GdCr4C4 (I4/m)

This crystal was modelled from YCr4C4 (I4/m; itself a constructed crystal) by replacing Y by Gd.

Method
Structure relaxed by PBEsol in the program VASP. Relaxed separately: the machine-learned potential SevenNet-0 and r2SCAN (VASP).

Computing times, on virtual CPUs of a shared Intel Xeon server
Method | k-points | One run
PBEsol (VASP) | 10×10×10 | not given
r2SCAN (VASP) | 10×10×10 | not given
SevenNet-0 | n/a | under 1 s on 1 CPU
PBEsol+DMFT (w2dynamics) | 12×12×12 | 12 min on 8 CPUs
One run is the wall time to compute the 9-atom cell from scratch, at fixed geometry with those k-points, plus any analysis of its bands, orbitals and charges, which differs between methods. DMFT's k-points and times are for primitive cells, which can have fewer atoms, and one run covers its bands and all the iterations of its loop.

In a related crystal, the spin moment per atom still moved on a denser k-mesh. The formation energy's elemental references include diamond-cubic C. PBEsol: Without U the 4f levels lie too near the Fermi level. r2SCAN: Without U the 4f levels lie too near the Fermi level. The density of states is a broadened average over interpolated bands, and can be 20% or more from the value at the Fermi level itself. The spins were started parallel, and another order may lie lower.

Structure
The crystal is tetragonal (I4/m). Its primitive cell in POSCAR format:
GdCr4C4
1.0
-3.8676 3.8676 1.5874
3.8676 -3.8676 1.5874
3.8676 3.8676 -1.5874
C Cr Gd
4 4 1
Direct
0.2547 0.5993 0.854
0.7453 0.4007 0.146
0.4007 0.2547 0.6554
0.5993 0.7453 0.3446
0.18 0.3657 0.5456
0.82 0.6343 0.4544
0.6343 0.18 0.8143
0.3657 0.82 0.1857
0 0 0

Stability
At 0 K, SevenNet-0 finds no imaginary vibration in a supercell of 72 atoms.

Properties
Property | PBEsol | SevenNet-0 | r2SCAN
Formation energy (eV/atom) | −0.260 | −0.274 | n/a
Spin moment per atom (μB) | 0.72 | n/a | 1.19
Volume per atom (Å³) | 10.55 | 10.80 | n/a
Bulk modulus (GPa) | n/a | 159 | n/a
Density of states at E_F (states/eV per atom) | 0.85 | n/a | 0.49

It has no band gap in PBEsol, and the states at the Fermi level are mainly Cr d. Dynamical mean-field theory (PBEsol+DMFT in w2dynamics; U = 4.5 eV and J = 0.7 eV on Cr d; no 4f states) describes the paramagnet at 600 K. Such results depend on U and J. The paramagnet is a Fermi liquid. It has a mass enhancement of 1.3 and no large unscreened d moment.